Relaxed surfaces of NiB (Cmcm)

Miller indices refer to the conventional cell with roughly a = 2.9 Å, b = 7.3 Å, c = 3.0 Å. A slab's termination, or an adsorbate's site, needn't be the most stable one. Unless it was free, the lattice is the bulk crystal's, which may come from another functional.

A (111) slab with S added as an adsorbate (B30Ni30S), relaxed in RPBE with the first 30 atoms held:
61
Lattice="-5.1005 4.0762 0 -6.8789 -4.0762 0 0 0 22.8496" pbc="T T F"
B -10.957 -0.242 5.825
B -6.964 -0.242 5.825
B -2.971 -0.242 5.825
Ni -5.913 -2.207 5.979
Ni -7.02 1.869 5.979
Ni -3.027 1.869 5.979
B -7.923 -1.638 6.291
B -3.93 -1.638 6.291
Ni -9.013 0.228 6.297
Ni -5.019 0.228 6.297
Ni -1.026 0.228 6.297
B -5.037 2.438 6.291
B -7.013 -2.47 7.698
B -8.121 1.607 7.698
B -4.127 1.607 7.698
Ni -10.984 -0.288 7.969
Ni -6.991 -0.288 7.969
Ni -2.998 -0.288 7.969
Ni -8.991 -1.924 8.363
Ni -4.998 -1.924 8.363
Ni -6.105 2.153 8.363
B -9.009 0.256 8.511
B -5.016 0.256 8.511
B -1.023 0.256 8.511
B -8.088 -0.591 9.807
B -4.095 -0.591 9.807
B -5.202 3.485 9.807
Ni -6.978 -2.488 9.941
Ni -8.086 1.588 9.941
Ni -4.092 1.588 9.941
Ni -6.114 -0.064 10.404
Ni -2.115 -0.064 10.4
Ni -10.1 -0.05 10.417
B -4.989 -1.958 10.547
B -8.987 -1.948 10.539
B -6.12 2.116 10.55
B -8.065 -2.812 11.819
B -5.192 1.269 11.834
B -9.157 1.282 11.863
Ni -8.08 -0.624 12.018
Ni -4.095 -0.633 11.993
Ni -5.207 3.435 11.979
Ni -3.201 1.809 12.337
Ni -6.09 -2.275 12.367
Ni -7.203 1.811 12.46
B -10.062 -0.077 12.646
B -6.094 -0.081 12.63
B -2.074 -0.08 12.629
Ni -8.061 -2.778 14.032
B -9.165 -0.949 13.985
B -5.162 -0.907 13.994
Ni -5.143 1.294 13.989
B -6.268 3.189 14.03
Ni -9.219 1.267 14.117
Ni -11.171 -0.351 14.347
Ni -3.185 -0.298 14.332
Ni -7.159 -0.403 14.424
B -6.138 -2.302 14.517
B -3.235 1.764 14.504
B -7.095 1.918 14.792
S -7.942 1.007 16.07
